Relaxed structures from a DFT study of an adlayer of NH on Mo/N-terminated β-Mo2N(001)

They can include metastable forms and reference structures, such as a clean host or a free molecule. Learned potentials proposed many of the starting structures, and made any amorphous part.

A slab (H10Mo72N46), relaxed in rev-vdW-DF2 with the first 72 atoms held:
128
Lattice="12.0037 0 0 -3.0009 9.0027 0 0 0 27.5" pbc="T T F"
Mo 1.511 1.5 6
Mo 7.512 1.5 6
Mo -1.49 4.501 6
Mo 4.511 4.501 6
Mo 1.51 7.502 6
Mo 7.512 7.502 6
N 0.01 0 6.094
N 6.012 0 6.094
N 3.011 3.001 6.094
N 9.013 3.001 6.094
N 0.01 6.002 6.094
N 6.012 6.002 6.094
Mo 4.511 1.5 6.189
Mo 10.513 1.5 6.189
Mo 1.511 4.501 6.189
Mo 7.512 4.501 6.189
Mo -1.49 7.502 6.189
Mo 4.511 7.502 6.189
Mo 3.011 0 7.997
Mo 9.013 0 7.997
Mo 0.01 3.001 7.997
Mo 6.012 3.001 7.997
Mo 3.011 6.002 7.997
Mo 9.013 6.002 7.997
N 1.511 1.5 8.091
N 7.512 1.5 8.091
N -1.49 4.501 8.091
N 4.511 4.501 8.091
N 1.51 7.502 8.091
N 7.512 7.502 8.091
Mo 0.01 0 8.185
Mo 6.012 0 8.185
Mo 3.011 3.001 8.185
Mo 9.013 3.001 8.185
Mo 0.01 6.002 8.185
Mo 6.012 6.002 8.185
Mo 4.511 1.5 9.993
Mo 10.513 1.5 9.993
Mo 1.511 4.501 9.993
Mo 7.512 4.501 9.993
Mo -1.49 7.502 9.993
Mo 4.511 7.502 9.993
N 3.011 0 10.088
N 9.013 0 10.088
N 0.01 3.001 10.088
N 6.012 3.001 10.088
N 3.011 6.002 10.088
N 9.013 6.002 10.088
Mo 1.511 1.5 10.182
Mo 7.512 1.5 10.182
Mo -1.49 4.501 10.182
Mo 4.511 4.501 10.182
Mo 1.51 7.502 10.182
Mo 7.512 7.502 10.182
Mo 0.01 0 11.99
Mo 6.012 0 11.99
Mo 3.011 3.001 11.99
Mo 9.013 3.001 11.99
Mo 0.01 6.002 11.99
Mo 6.012 6.002 11.99
N 4.511 1.5 12.084
N 10.513 1.5 12.084
N 1.511 4.501 12.084
N 7.512 4.501 12.084
N -1.49 7.502 12.084
N 4.511 7.502 12.084
Mo 3.011 0 12.178
Mo 9.013 0 12.178
Mo 0.01 3.001 12.178
Mo 6.012 3.001 12.178
Mo 3.011 6.002 12.178
Mo 9.013 6.002 12.178
N 6.032 0.013 14.046
N 3.014 2.997 14.04
N 9.001 3.01 14.013
Mo -1.483 4.503 14.024
Mo 7.502 7.516 13.994
Mo 1.511 1.457 14.07
Mo 4.484 1.47 14.139
Mo 4.419 7.439 14.131
Mo -1.506 7.52 14.124
Mo 1.515 7.502 14.146
Mo 10.492 1.407 14.188
Mo 7.496 1.539 14.191
Mo 1.477 4.538 14.188
Mo 4.521 4.505 14.223
Mo 7.485 4.453 14.204
N -0.006 6.027 14.154
N 6.017 6.034 14.153
N -2.995 8.984 14.174
Mo 9.235 2.813 16.033
Mo 0.191 3.17 15.99
Mo 3.138 0.145 16.089
Mo 9.111 0.134 16.111
Mo 5.817 0.212 16.074
N 1.498 1.483 16.148
Mo 5.83 2.873 16.129
Mo 3.097 3.046 16.051
N -1.454 4.486 16.103
Mo 2.832 5.794 16.109
N 7.641 7.616 16.13
N 7.475 1.533 16.329
N 4.575 4.589 16.316
N -1.256 7.494 16.252
N 1.566 7.492 16.278
N 4.592 7.5 16.279
Mo 8.867 5.93 16.36
N 7.441 4.345 16.556
Mo 0.167 5.881 16.584
Mo 6.219 6.045 16.596
Mo 11.758 0.399 16.668
N 4.408 1.526 17.18
N 1.703 4.211 17.208
H 4.198 7.615 17.237
H -1.644 7.708 17.197
N 10.112 1.461 17.377
H 7.527 3.853 17.477
H 4.394 1.485 18.209
H 1.645 4.188 18.239
N 9.066 6.01 18.167
N -0.129 5.868 18.33
N 6.117 6.216 18.333
N 0.114 0.08 18.377
H 9.992 1.47 18.398
H -1.06 6.079 18.764
H 8.385 5.795 18.919
H 11.824 0.223 19.352
H 6.179 6.275 19.351

A slab (H10Mo72N46), relaxed in rev-vdW-DF2 with the first 72 atoms held:
128
Lattice="12.0037 0 0 -3.0009 9.0027 0 0 0 27.5" pbc="T T F"
Mo 1.511 1.5 6
Mo 7.512 1.5 6
Mo -1.49 4.501 6
Mo 4.511 4.501 6
Mo 1.51 7.502 6
Mo 7.512 7.502 6
N 0.01 0 6.094
N 6.012 0 6.094
N 3.011 3.001 6.094
N 9.013 3.001 6.094
N 0.01 6.002 6.094
N 6.012 6.002 6.094
Mo 4.511 1.5 6.189
Mo 10.513 1.5 6.189
Mo 1.511 4.501 6.189
Mo 7.512 4.501 6.189
Mo -1.49 7.502 6.189
Mo 4.511 7.502 6.189
Mo 3.011 0 7.997
Mo 9.013 0 7.997
Mo 0.01 3.001 7.997
Mo 6.012 3.001 7.997
Mo 3.011 6.002 7.997
Mo 9.013 6.002 7.997
N 1.511 1.5 8.091
N 7.512 1.5 8.091
N -1.49 4.501 8.091
N 4.511 4.501 8.091
N 1.51 7.502 8.091
N 7.512 7.502 8.091
Mo 0.01 0 8.185
Mo 6.012 0 8.185
Mo 3.011 3.001 8.185
Mo 9.013 3.001 8.185
Mo 0.01 6.002 8.185
Mo 6.012 6.002 8.185
Mo 4.511 1.5 9.993
Mo 10.513 1.5 9.993
Mo 1.511 4.501 9.993
Mo 7.512 4.501 9.993
Mo -1.49 7.502 9.993
Mo 4.511 7.502 9.993
N 3.011 0 10.088
N 9.013 0 10.088
N 0.01 3.001 10.088
N 6.012 3.001 10.088
N 3.011 6.002 10.088
N 9.013 6.002 10.088
Mo 1.511 1.5 10.182
Mo 7.512 1.5 10.182
Mo -1.49 4.501 10.182
Mo 4.511 4.501 10.182
Mo 1.51 7.502 10.182
Mo 7.512 7.502 10.182
Mo 0.01 0 11.99
Mo 6.012 0 11.99
Mo 3.011 3.001 11.99
Mo 9.013 3.001 11.99
Mo 0.01 6.002 11.99
Mo 6.012 6.002 11.99
N 4.511 1.5 12.084
N 10.513 1.5 12.084
N 1.511 4.501 12.084
N 7.512 4.501 12.084
N -1.49 7.502 12.084
N 4.511 7.502 12.084
Mo 3.011 0 12.178
Mo 9.013 0 12.178
Mo 0.01 3.001 12.178
Mo 6.012 3.001 12.178
Mo 3.011 6.002 12.178
Mo 9.013 6.002 12.178
N 11.961 0.049 14.05
Mo 7.514 1.5 13.99
N 3.007 2.999 14.03
Mo -1.492 4.518 14.009
Mo 1.497 7.484 14.004
Mo 4.528 4.522 14.086
Mo 7.53 4.535 14.108
N -0.036 6.043 14.116
Mo 4.432 7.427 14.104
Mo 4.554 1.412 14.165
Mo 1.529 1.494 14.192
Mo 10.418 1.546 14.186
N 8.972 3.035 14.179
Mo 1.465 4.559 14.207
N 6.002 6.014 14.159
Mo 7.498 7.492 14.243
Mo -1.579 7.553 14.169
N 3.044 8.97 14.166
Mo 5.785 2.839 16.04
Mo 2.974 2.922 16.026
Mo 0.157 3.147 16.031
Mo 2.814 5.763 15.999
Mo 3.169 0.133 16.055
Mo 9.091 0.137 16.135
Mo 11.793 0.311 16.052
N 7.485 1.535 16.1
N -1.437 4.514 16.115
Mo 8.938 5.937 16.062
N 1.565 7.489 16.114
N 4.495 4.509 16.17
N 1.502 1.425 16.338
N 7.392 4.396 16.302
N -1.304 7.318 16.29
N 4.644 7.543 16.265
N 7.726 7.603 16.387
Mo 5.832 0.215 16.589
Mo 9.297 2.824 16.559
Mo 6.29 6.142 16.602
Mo 0.222 5.852 16.687
N 4.355 1.647 17.216
N 1.708 4.218 17.22
H 4.243 7.484 17.229
H -1.583 7.751 17.194
N 10.413 1.216 17.329
H 7.509 4.009 17.28
H 4.308 1.715 18.243
H 1.786 4.127 18.245
N 8.932 3.17 18.291
N 3.114 8.913 18.328
H 10.408 1.104 18.352
N 0.061 6.02 18.439
N 6.22 6.098 18.353
H 9.147 2.771 19.215
H 5.792 0.187 19.264
H 0.451 5.701 19.333
H 6.508 6.364 19.299

A slab (H12Mo72N48), relaxed in rev-vdW-DF2 with the first 72 atoms held:
132
Lattice="12.0037 0 0 -3.0009 9.0027 0 0 0 27.5" pbc="T T F"
Mo 1.511 1.5 6
Mo 7.512 1.5 6
Mo -1.49 4.501 6
Mo 4.511 4.501 6
Mo 1.51 7.502 6
Mo 7.512 7.502 6
N 0.01 0 6.094
N 6.012 0 6.094
N 3.011 3.001 6.094
N 9.013 3.001 6.094
N 0.01 6.002 6.094
N 6.012 6.002 6.094
Mo 4.511 1.5 6.189
Mo 10.513 1.5 6.189
Mo 1.511 4.501 6.189
Mo 7.512 4.501 6.189
Mo -1.49 7.502 6.189
Mo 4.511 7.502 6.189
Mo 3.011 0 7.997
Mo 9.013 0 7.997
Mo 0.01 3.001 7.997
Mo 6.012 3.001 7.997
Mo 3.011 6.002 7.997
Mo 9.013 6.002 7.997
N 1.511 1.5 8.091
N 7.512 1.5 8.091
N -1.49 4.501 8.091
N 4.511 4.501 8.091
N 1.51 7.502 8.091
N 7.512 7.502 8.091
Mo 0.01 0 8.185
Mo 6.012 0 8.185
Mo 3.011 3.001 8.185
Mo 9.013 3.001 8.185
Mo 0.01 6.002 8.185
Mo 6.012 6.002 8.185
Mo 4.511 1.5 9.993
Mo 10.513 1.5 9.993
Mo 1.511 4.501 9.993
Mo 7.512 4.501 9.993
Mo -1.49 7.502 9.993
Mo 4.511 7.502 9.993
N 3.011 0 10.088
N 9.013 0 10.088
N 0.01 3.001 10.088
N 6.012 3.001 10.088
N 3.011 6.002 10.088
N 9.013 6.002 10.088
Mo 1.511 1.5 10.182
Mo 7.512 1.5 10.182
Mo -1.49 4.501 10.182
Mo 4.511 4.501 10.182
Mo 1.51 7.502 10.182
Mo 7.512 7.502 10.182
Mo 0.01 0 11.99
Mo 6.012 0 11.99
Mo 3.011 3.001 11.99
Mo 9.013 3.001 11.99
Mo 0.01 6.002 11.99
Mo 6.012 6.002 11.99
N 4.511 1.5 12.084
N 10.513 1.5 12.084
N 1.511 4.501 12.084
N 7.512 4.501 12.084
N -1.49 7.502 12.084
N 4.511 7.502 12.084
Mo 3.011 0 12.178
Mo 9.013 0 12.178
Mo 0.01 3.001 12.178
Mo 6.012 3.001 12.178
Mo 3.011 6.002 12.178
Mo 9.013 6.002 12.178
N -0.01 0.034 14
Mo 7.517 1.524 13.982
N 3.017 3.001 14.028
Mo -1.476 4.497 13.996
Mo 1.52 7.482 13.995
Mo 7.479 7.519 13.973
Mo 1.512 1.503 14.11
Mo 4.522 4.523 14.102
Mo 7.509 4.517 14.14
N -0.026 6.042 14.133
N 5.997 6.024 14.14
Mo 4.48 7.516 14.104
Mo 4.597 1.475 14.153
Mo 10.436 1.561 14.17
N 8.984 3.042 14.169
Mo 1.476 4.532 14.182
Mo -1.54 7.582 14.209
N 3.023 8.988 14.155
Mo 9.112 0.143 15.948
Mo 11.795 0.284 16.008
Mo 3.028 2.933 16.021
Mo 5.837 2.858 16.015
Mo 0.173 3.183 16.012
N 7.535 1.541 16.095
N -1.486 4.456 16.097
Mo 2.839 5.819 16.116
N 1.546 7.548 16.116
N 7.548 7.556 16.061
N 1.481 1.492 16.219
N 4.537 4.532 16.19
N 4.406 7.387 16.238
Mo 8.837 5.934 16.303
N -1.25 7.425 16.298
N 7.43 4.362 16.395
Mo 0.181 5.887 16.541
Mo 6.142 6.019 16.525
Mo 3.133 0.136 16.575
Mo 5.816 0.211 16.576
Mo 9.372 2.732 16.644
N 1.763 4.246 17.152
H -1.72 7.559 17.217
H 4.367 7.662 17.247
N 4.498 1.803 17.257
H 7.491 3.892 17.337
N 10.386 1.032 17.364
N 9.001 6.017 18.09
H 1.731 4.283 18.184
H 4.51 1.915 18.284
N 0.107 6.003 18.307
N 6.054 6.123 18.259
N 3.161 8.923 18.307
N -0.137 8.954 18.346
H 10.372 0.882 18.381
N 9.01 2.991 18.381
H 8.586 5.546 18.908
H -0.343 6.709 18.913
H 5.913 0.287 19.236
H 3.201 0.423 19.198
H 9.137 2.476 19.264
H 6.083 6.212 19.276

A slab (H12Mo72N48), relaxed in rev-vdW-DF2 with the first 72 atoms held:
132
Lattice="12.0037 0 0 -3.0009 9.0027 0 0 0 27.5" pbc="T T F"
Mo 1.511 1.5 6
Mo 7.512 1.5 6
Mo -1.49 4.501 6
Mo 4.511 4.501 6
Mo 1.51 7.502 6
Mo 7.512 7.502 6
N 0.01 0 6.094
N 6.012 0 6.094
N 3.011 3.001 6.094
N 9.013 3.001 6.094
N 0.01 6.002 6.094
N 6.012 6.002 6.094
Mo 4.511 1.5 6.189
Mo 10.513 1.5 6.189
Mo 1.511 4.501 6.189
Mo 7.512 4.501 6.189
Mo -1.49 7.502 6.189
Mo 4.511 7.502 6.189
Mo 3.011 0 7.997
Mo 9.013 0 7.997
Mo 0.01 3.001 7.997
Mo 6.012 3.001 7.997
Mo 3.011 6.002 7.997
Mo 9.013 6.002 7.997
N 1.511 1.5 8.091
N 7.512 1.5 8.091
N -1.49 4.501 8.091
N 4.511 4.501 8.091
N 1.51 7.502 8.091
N 7.512 7.502 8.091
Mo 0.01 0 8.185
Mo 6.012 0 8.185
Mo 3.011 3.001 8.185
Mo 9.013 3.001 8.185
Mo 0.01 6.002 8.185
Mo 6.012 6.002 8.185
Mo 4.511 1.5 9.993
Mo 10.513 1.5 9.993
Mo 1.511 4.501 9.993
Mo 7.512 4.501 9.993
Mo -1.49 7.502 9.993
Mo 4.511 7.502 9.993
N 3.011 0 10.088
N 9.013 0 10.088
N 0.01 3.001 10.088
N 6.012 3.001 10.088
N 3.011 6.002 10.088
N 9.013 6.002 10.088
Mo 1.511 1.5 10.182
Mo 7.512 1.5 10.182
Mo -1.49 4.501 10.182
Mo 4.511 4.501 10.182
Mo 1.51 7.502 10.182
Mo 7.512 7.502 10.182
Mo 0.01 0 11.99
Mo 6.012 0 11.99
Mo 3.011 3.001 11.99
Mo 9.013 3.001 11.99
Mo 0.01 6.002 11.99
Mo 6.012 6.002 11.99
N 4.511 1.5 12.084
N 10.513 1.5 12.084
N 1.511 4.501 12.084
N 7.512 4.501 12.084
N -1.49 7.502 12.084
N 4.511 7.502 12.084
Mo 3.011 0 12.178
Mo 9.013 0 12.178
Mo 0.01 3.001 12.178
Mo 6.012 3.001 12.178
Mo 3.011 6.002 12.178
Mo 9.013 6.002 12.178
N 11.973 0.051 13.989
Mo 1.532 1.523 14.039
Mo 7.511 1.513 13.975
Mo 4.501 4.523 14.013
Mo 10.484 4.54 14.004
Mo 1.515 7.514 13.958
N 5.99 0.029 14.149
N 2.985 3.044 14.127
N 8.958 3.054 14.147
Mo 1.493 4.593 14.104
Mo 7.509 4.589 14.106
N -0.044 6.075 14.14
Mo 4.439 7.524 14.097
Mo 4.561 1.582 14.191
Mo 10.439 1.591 14.165
N 5.965 6.05 14.164
Mo -1.626 7.497 14.162
Mo 7.507 7.505 14.181
Mo 11.869 0.202 15.971
Mo -0.136 2.86 16.028
Mo 5.861 2.878 16.009
Mo 2.865 5.982 16.012
Mo 9.16 0.168 16.062
N 1.556 1.515 16.135
N 7.539 1.517 16.079
N -1.499 4.514 16.115
N 4.5 4.547 16.099
Mo 8.867 5.929 16.071
N 1.509 7.631 16.071
N 1.46 4.343 16.281
N 7.457 4.337 16.322
N -1.473 7.398 16.34
N 4.57 7.453 16.26
N 7.606 7.589 16.322
Mo 5.883 0.19 16.522
Mo 3.179 2.872 16.498
Mo 0.199 6.01 16.492
Mo 3.137 0.186 16.598
Mo 9.229 2.832 16.571
Mo 6.221 6.037 16.552
N 10.659 1.415 17.234
N 4.676 1.671 17.324
H 7.484 4.017 17.334
H 1.581 4.105 17.326
H -1.698 7.692 17.314
H 4.396 7.659 17.279
N 2.821 3.277 18.241
N 0.256 6.046 18.228
H 10.735 1.347 18.259
N 8.889 3.096 18.323
N 6.115 5.99 18.296
N 3.217 8.775 18.251
N -0.239 9.002 18.348
H 4.721 1.733 18.352
H 2.885 0.64 19.15
H 5.902 0.122 19.167
H 9.194 2.727 19.233
H 3.224 3.1 19.17
H 0.332 6.244 19.226
H 6.214 6.077 19.308

A slab (H12Mo72N48), relaxed in rev-vdW-DF2 with the first 72 atoms held:
132
Lattice="12.0037 0 0 -3.0009 9.0027 0 0 0 27.5" pbc="T T F"
Mo 1.511 1.5 6
Mo 7.512 1.5 6
Mo -1.49 4.501 6
Mo 4.511 4.501 6
Mo 1.51 7.502 6
Mo 7.512 7.502 6
N 0.01 0 6.094
N 6.012 0 6.094
N 3.011 3.001 6.094
N 9.013 3.001 6.094
N 0.01 6.002 6.094
N 6.012 6.002 6.094
Mo 4.511 1.5 6.189
Mo 10.513 1.5 6.189
Mo 1.511 4.501 6.189
Mo 7.512 4.501 6.189
Mo -1.49 7.502 6.189
Mo 4.511 7.502 6.189
Mo 3.011 0 7.997
Mo 9.013 0 7.997
Mo 0.01 3.001 7.997
Mo 6.012 3.001 7.997
Mo 3.011 6.002 7.997
Mo 9.013 6.002 7.997
N 1.511 1.5 8.091
N 7.512 1.5 8.091
N -1.49 4.501 8.091
N 4.511 4.501 8.091
N 1.51 7.502 8.091
N 7.512 7.502 8.091
Mo 0.01 0 8.185
Mo 6.012 0 8.185
Mo 3.011 3.001 8.185
Mo 9.013 3.001 8.185
Mo 0.01 6.002 8.185
Mo 6.012 6.002 8.185
Mo 4.511 1.5 9.993
Mo 10.513 1.5 9.993
Mo 1.511 4.501 9.993
Mo 7.512 4.501 9.993
Mo -1.49 7.502 9.993
Mo 4.511 7.502 9.993
N 3.011 0 10.088
N 9.013 0 10.088
N 0.01 3.001 10.088
N 6.012 3.001 10.088
N 3.011 6.002 10.088
N 9.013 6.002 10.088
Mo 1.511 1.5 10.182
Mo 7.512 1.5 10.182
Mo -1.49 4.501 10.182
Mo 4.511 4.501 10.182
Mo 1.51 7.502 10.182
Mo 7.512 7.502 10.182
Mo 0.01 0 11.99
Mo 6.012 0 11.99
Mo 3.011 3.001 11.99
Mo 9.013 3.001 11.99
Mo 0.01 6.002 11.99
Mo 6.012 6.002 11.99
N 4.511 1.5 12.084
N 10.513 1.5 12.084
N 1.511 4.501 12.084
N 7.512 4.501 12.084
N -1.49 7.502 12.084
N 4.511 7.502 12.084
Mo 3.011 0 12.178
Mo 9.013 0 12.178
Mo 0.01 3.001 12.178
Mo 6.012 3.001 12.178
Mo 3.011 6.002 12.178
Mo 9.013 6.002 12.178
N 5.998 0.021 14.03
Mo 1.523 1.491 14.005
Mo 10.509 4.449 14.01
Mo 4.539 4.507 13.987
Mo 1.52 7.486 13.99
N -2.935 8.937 14.005
N 2.999 3.037 14.13
Mo 7.51 4.423 14.11
Mo 1.474 4.478 14.108
N 0.015 5.979 14.099
N 6.05 5.976 14.116
Mo 7.514 7.514 14.069
Mo 7.492 1.53 14.222
Mo 10.495 1.514 14.161
Mo 4.515 1.635 14.18
N 9.024 3 14.156
Mo 4.524 7.433 14.189
Mo -1.499 7.434 14.251
Mo 6.079 0.124 16.028
Mo -0.038 2.883 15.973
N 1.485 7.568 16.048
Mo 5.799 8.793 16.041
Mo 11.711 0.321 16.088
N 1.628 1.484 16.082
Mo 5.91 2.897 16.08
N 10.401 4.336 16.136
N 4.499 4.532 16.095
Mo 3.165 6.231 16.078
N 1.74 4.548 16.239
N 7.255 4.586 16.229
N 7.432 7.516 16.184
N 7.68 1.604 16.3
Mo 9.065 6 16.423
Mo -0.316 6.052 16.352
Mo 3.262 0.243 16.547
N -1.661 7.653 16.459
Mo 3.184 2.937 16.629
Mo 5.792 6.122 16.688
Mo 9.489 2.494 16.887
H 7.649 4.225 17.126
N 4.864 1.48 17.249
H 1.413 4.733 17.216
N 4.227 7.746 17.222
H -1.6 8.087 17.403
N 11.258 1.676 17.579
N 0.033 5.997 18.114
N 9.049 5.912 18.192
H 4.126 7.774 18.248
N 2.961 0.015 18.315
H 4.968 1.488 18.277
N 2.998 3.173 18.366
N 5.86 5.896 18.427
N 9.092 2.949 18.544
H 11.435 1.699 18.59
H -0.038 6.631 18.925
H 9.675 6.006 19.007
H 3.26 0.533 19.158
H 3.302 2.903 19.309
H 5.549 6.168 19.364
H 9.413 3.193 19.489

A slab (H14Mo72N50), relaxed in rev-vdW-DF2 with the first 72 atoms held:
136
Lattice="12.0037 0 0 -3.0009 9.0027 0 0 0 27.5" pbc="T T F"
Mo 1.511 1.5 6
Mo 7.512 1.5 6
Mo -1.49 4.501 6
Mo 4.511 4.501 6
Mo 1.51 7.502 6
Mo 7.512 7.502 6
N 0.01 0 6.094
N 6.012 0 6.094
N 3.011 3.001 6.094
N 9.013 3.001 6.094
N 0.01 6.002 6.094
N 6.012 6.002 6.094
Mo 4.511 1.5 6.189
Mo 10.513 1.5 6.189
Mo 1.511 4.501 6.189
Mo 7.512 4.501 6.189
Mo -1.49 7.502 6.189
Mo 4.511 7.502 6.189
Mo 3.011 0 7.997
Mo 9.013 0 7.997
Mo 0.01 3.001 7.997
Mo 6.012 3.001 7.997
Mo 3.011 6.002 7.997
Mo 9.013 6.002 7.997
N 1.511 1.5 8.091
N 7.512 1.5 8.091
N -1.49 4.501 8.091
N 4.511 4.501 8.091
N 1.51 7.502 8.091
N 7.512 7.502 8.091
Mo 0.01 0 8.185
Mo 6.012 0 8.185
Mo 3.011 3.001 8.185
Mo 9.013 3.001 8.185
Mo 0.01 6.002 8.185
Mo 6.012 6.002 8.185
Mo 4.511 1.5 9.993
Mo 10.513 1.5 9.993
Mo 1.511 4.501 9.993
Mo 7.512 4.501 9.993
Mo -1.49 7.502 9.993
Mo 4.511 7.502 9.993
N 3.011 0 10.088
N 9.013 0 10.088
N 0.01 3.001 10.088
N 6.012 3.001 10.088
N 3.011 6.002 10.088
N 9.013 6.002 10.088
Mo 1.511 1.5 10.182
Mo 7.512 1.5 10.182
Mo -1.49 4.501 10.182
Mo 4.511 4.501 10.182
Mo 1.51 7.502 10.182
Mo 7.512 7.502 10.182
Mo 0.01 0 11.99
Mo 6.012 0 11.99
Mo 3.011 3.001 11.99
Mo 9.013 3.001 11.99
Mo 0.01 6.002 11.99
Mo 6.012 6.002 11.99
N 4.511 1.5 12.084
N 10.513 1.5 12.084
N 1.511 4.501 12.084
N 7.512 4.501 12.084
N -1.49 7.502 12.084
N 4.511 7.502 12.084
Mo 3.011 0 12.178
Mo 9.013 0 12.178
Mo 0.01 3.001 12.178
Mo 6.012 3.001 12.178
Mo 3.011 6.002 12.178
Mo 9.013 6.002 12.178
Mo 4.529 4.467 13.939
N 0.002 0.018 13.985
Mo 7.513 1.522 13.973
Mo 10.503 4.492 13.979
Mo 1.507 7.525 13.958
Mo 7.487 7.52 14.033
N 6.002 0.013 14.137
Mo 1.516 1.52 14.066
N 2.997 3.034 14.143
N 8.974 3.049 14.134
Mo 1.41 4.455 14.107
Mo 7.468 4.535 14.133
N -0.013 6.032 14.12
N 5.965 6.03 14.13
Mo 4.51 7.564 14.113
Mo 4.556 1.547 14.197
Mo 10.424 1.563 14.169
Mo -1.578 7.471 14.169
Mo 9.191 0.168 15.981
Mo 11.913 0.18 15.969
Mo -0.147 2.841 15.994
Mo 5.878 2.899 15.978
N 4.49 4.528 16.018
N 7.561 1.526 16.067
N 10.491 4.451 16.066
N 7.524 7.556 16.137
N 1.513 7.662 16.098
N 1.555 1.538 16.166
N 1.479 4.36 16.314
Mo 8.832 5.919 16.302
Mo 2.883 6.02 16.285
N 4.554 7.509 16.268
N -1.334 7.66 16.325
N 7.516 4.306 16.399
Mo 6.163 5.978 16.437
Mo 0.16 6.054 16.419
Mo 5.9 0.204 16.519
Mo 3.18 2.913 16.514
Mo 9.239 2.782 16.607
Mo 3.146 0.211 16.67
N 10.681 1.344 17.23
N 4.76 1.714 17.299
H 1.308 4.052 17.307
H -1.739 7.513 17.276
H 4.614 7.794 17.273
H 7.435 3.977 17.4
N 0.045 6.006 18.149
N 9.002 6.048 18.09
N 2.935 6.088 18.08
N 5.977 5.924 18.178
H 10.76 1.246 18.253
H 4.773 1.861 18.323
N 3.037 3.234 18.291
N 3.306 8.914 18.272
N 2.872 0.161 18.424
N 8.929 2.943 18.368
H 2.749 4.144 18.712
H 3.102 6.923 18.684
H 8.472 5.714 18.91
H 6.049 0.442 19.119
H 5.672 5.851 19.149
H -0.155 6.128 19.143
H 2.982 0.873 19.171
H 9.239 2.498 19.242

A slab (H14Mo72N50), relaxed in rev-vdW-DF2 with the first 72 atoms held:
136
Lattice="12.0037 0 0 -3.0009 9.0027 0 0 0 27.5" pbc="T T F"
Mo 1.511 1.5 6
Mo 7.512 1.5 6
Mo -1.49 4.501 6
Mo 4.511 4.501 6
Mo 1.51 7.502 6
Mo 7.512 7.502 6
N 0.01 0 6.094
N 6.012 0 6.094
N 3.011 3.001 6.094
N 9.013 3.001 6.094
N 0.01 6.002 6.094
N 6.012 6.002 6.094
Mo 4.511 1.5 6.189
Mo 10.513 1.5 6.189
Mo 1.511 4.501 6.189
Mo 7.512 4.501 6.189
Mo -1.49 7.502 6.189
Mo 4.511 7.502 6.189
Mo 3.011 0 7.997
Mo 9.013 0 7.997
Mo 0.01 3.001 7.997
Mo 6.012 3.001 7.997
Mo 3.011 6.002 7.997
Mo 9.013 6.002 7.997
N 1.511 1.5 8.091
N 7.512 1.5 8.091
N -1.49 4.501 8.091
N 4.511 4.501 8.091
N 1.51 7.502 8.091
N 7.512 7.502 8.091
Mo 0.01 0 8.185
Mo 6.012 0 8.185
Mo 3.011 3.001 8.185
Mo 9.013 3.001 8.185
Mo 0.01 6.002 8.185
Mo 6.012 6.002 8.185
Mo 4.511 1.5 9.993
Mo 10.513 1.5 9.993
Mo 1.511 4.501 9.993
Mo 7.512 4.501 9.993
Mo -1.49 7.502 9.993
Mo 4.511 7.502 9.993
N 3.011 0 10.088
N 9.013 0 10.088
N 0.01 3.001 10.088
N 6.012 3.001 10.088
N 3.011 6.002 10.088
N 9.013 6.002 10.088
Mo 1.511 1.5 10.182
Mo 7.512 1.5 10.182
Mo -1.49 4.501 10.182
Mo 4.511 4.501 10.182
Mo 1.51 7.502 10.182
Mo 7.512 7.502 10.182
Mo 0.01 0 11.99
Mo 6.012 0 11.99
Mo 3.011 3.001 11.99
Mo 9.013 3.001 11.99
Mo 0.01 6.002 11.99
Mo 6.012 6.002 11.99
N 4.511 1.5 12.084
N 10.513 1.5 12.084
N 1.511 4.501 12.084
N 7.512 4.501 12.084
N -1.49 7.502 12.084
N 4.511 7.502 12.084
Mo 3.011 0 12.178
Mo 9.013 0 12.178
Mo 0.01 3.001 12.178
Mo 6.012 3.001 12.178
Mo 3.011 6.002 12.178
Mo 9.013 6.002 12.178
Mo 1.466 1.524 14.022
Mo 7.469 1.524 14.019
Mo -1.477 4.516 13.956
Mo 4.524 4.515 13.955
Mo 1.494 7.535 13.965
Mo 7.495 7.535 13.967
N 5.956 0.047 14.094
N 11.958 0.047 14.094
Mo 4.458 1.661 14.103
Mo 10.46 1.661 14.102
Mo 1.403 4.477 14.113
Mo 7.405 4.478 14.113
N -0.026 6.042 14.143
N 5.976 6.041 14.143
N 2.934 3.093 14.151
N 8.935 3.093 14.15
Mo -1.432 7.606 14.182
Mo 4.57 7.606 14.181
Mo -0.153 2.964 16.014
Mo 5.849 2.964 16.014
Mo -0.091 8.891 16.047
Mo 5.909 8.89 16.047
N 4.455 1.297 16.146
N 10.454 1.298 16.145
N 1.495 1.575 16.118
N 7.497 1.574 16.116
N 4.419 4.571 16.078
N 10.422 4.572 16.078
N 1.505 7.468 16.069
N 7.505 7.468 16.071
N 1.367 4.504 16.279
N 7.37 4.503 16.279
Mo -2.904 8.965 16.342
Mo 3.099 8.964 16.344
Mo 3.239 2.871 16.494
Mo 9.24 2.873 16.494
Mo -0.121 6.124 16.496
Mo 5.88 6.123 16.496
Mo 3.168 6.228 16.513
Mo 9.17 6.229 16.514
N -1.435 7.761 17.207
N 4.567 7.758 17.208
H 1.626 4.412 17.281
H 7.624 4.415 17.282
N 3.168 2.939 18.245
N 9.173 2.942 18.244
H -1.331 7.758 18.235
H 4.673 7.755 18.236
N 5.708 0.244 18.258
N 11.704 0.244 18.257
N 3.026 5.894 18.279
N 9.027 5.896 18.279
N 0.076 5.993 18.28
N 6.076 5.99 18.279
H 4.928 0.841 18.545
H 10.919 0.835 18.543
H 0.875 5.635 18.829
H 6.876 5.633 18.83
H 3.804 5.985 18.968
H 9.804 5.988 18.97
H 3.054 8.689 19.041
H 9.042 8.68 19.038
H 3.255 2.967 19.261
H 9.262 2.981 19.26
